Relaxed structures from a DFT study of atomic H adsorbed on Si-terminated ZrSi2(021) (axes c < a < b)

They can include metastable forms and reference structures, such as a clean host or a free molecule. Learned potentials proposed many of the starting structures, and made any amorphous part.

A slab (HSi36Zr18), relaxed in rev-vdW-DF2 with the first 30 atoms held:
55
Lattice="9.9472 0 0 -3.7619 9.2084 0 0 0 22.5" pbc="T T F"
Si 2.498 0.55 6
Si 4.559 3.619 6
Si 6.621 6.689 6
Si 7.399 1.712 6.352
Si -0.487 4.781 6.352
Si 1.575 7.851 6.352
Zr 9.669 0.187 7.045
Zr 1.783 3.256 7.045
Zr 3.845 6.326 7.045
Zr 4.782 1.242 7.301
Zr 6.844 4.311 7.301
Zr -1.041 7.381 7.301
Si -0.833 2.787 7.994
Si 1.229 5.856 7.994
Si 3.291 8.926 7.994
Si 2.007 0.879 8.345
Si 4.068 3.949 8.345
Si 6.13 7.018 8.345
Si 5.917 2.707 9.291
Si -1.969 5.777 9.291
Si 0.093 8.846 9.291
Si 8.756 0.8 9.642
Si 0.871 3.869 9.642
Si 2.932 6.939 9.642
Zr 3.141 2.345 10.335
Zr 5.202 5.414 10.335
Zr -2.683 8.484 10.335
Zr 6.14 0.33 10.591
Zr 8.202 3.4 10.591
Zr 0.316 6.469 10.591
Si 0.517 1.893 11.271
Si 2.567 4.944 11.271
Si 4.629 8.027 11.255
Si 5.402 3.047 11.665
Si -2.462 6.108 11.655
Si -0.416 9.195 11.665
Si 7.236 1.818 12.586
Si -0.645 4.888 12.596
Si 1.415 7.961 12.586
Si 2.277 2.925 13.008
Si 4.307 5.977 12.983
Si -3.542 9.101 12.985
Zr 4.573 1.382 13.644
Zr 6.634 4.433 13.648
Zr -1.233 7.53 13.648
Zr 3.742 8.622 13.828
Zr -0.379 2.481 13.862
Zr 1.684 5.552 13.862
Si 6.021 7.092 14.361
Si 1.836 1 14.545
Si 3.894 4.062 14.544
Si 7.045 1.943 14.928
Si -0.84 5.019 14.938
Si 1.227 8.091 14.927
H 5.096 7.711 15.459

A slab (HSi36Zr18), relaxed in rev-vdW-DF2 with the first 30 atoms held:
55
Lattice="9.9472 0 0 -3.7619 9.2084 0 0 0 22.5" pbc="T T F"
Si 2.498 0.55 6
Si 4.559 3.619 6
Si 6.621 6.689 6
Si 7.399 1.712 6.352
Si -0.487 4.781 6.352
Si 1.575 7.851 6.352
Zr 9.669 0.187 7.045
Zr 1.783 3.256 7.045
Zr 3.845 6.326 7.045
Zr 4.782 1.242 7.301
Zr 6.844 4.311 7.301
Zr -1.041 7.381 7.301
Si -0.833 2.787 7.994
Si 1.229 5.856 7.994
Si 3.291 8.926 7.994
Si 2.007 0.879 8.345
Si 4.068 3.949 8.345
Si 6.13 7.018 8.345
Si 5.917 2.707 9.291
Si -1.969 5.777 9.291
Si 0.093 8.846 9.291
Si 8.756 0.8 9.642
Si 0.871 3.869 9.642
Si 2.932 6.939 9.642
Zr 3.141 2.345 10.335
Zr 5.202 5.414 10.335
Zr -2.683 8.484 10.335
Zr 6.14 0.33 10.591
Zr 8.202 3.4 10.591
Zr 0.316 6.469 10.591
Si 0.514 1.88 11.277
Si 2.577 4.951 11.277
Si 4.641 8.017 11.277
Si 5.393 3.052 11.662
Si -2.494 6.13 11.685
Si -0.423 9.2 11.662
Si 7.223 1.824 12.595
Si -0.658 4.896 12.596
Si 1.405 7.971 12.595
Si 2.261 2.935 12.983
Si 4.322 6.002 13.01
Si -3.559 9.077 13.012
Zr 4.556 1.394 13.648
Zr 6.599 4.435 13.656
Zr -1.248 7.562 13.656
Zr -0.391 2.493 13.839
Zr 1.669 5.559 13.839
Zr 3.742 8.622 13.861
Si 1.815 1.018 14.527
Si 3.867 4.074 14.526
Si 5.943 7.143 14.538
Si 7.029 1.939 14.937
Si 1.225 8.107 14.937
Si -1.022 5.141 14.964
H 0.329 4.233 15.169
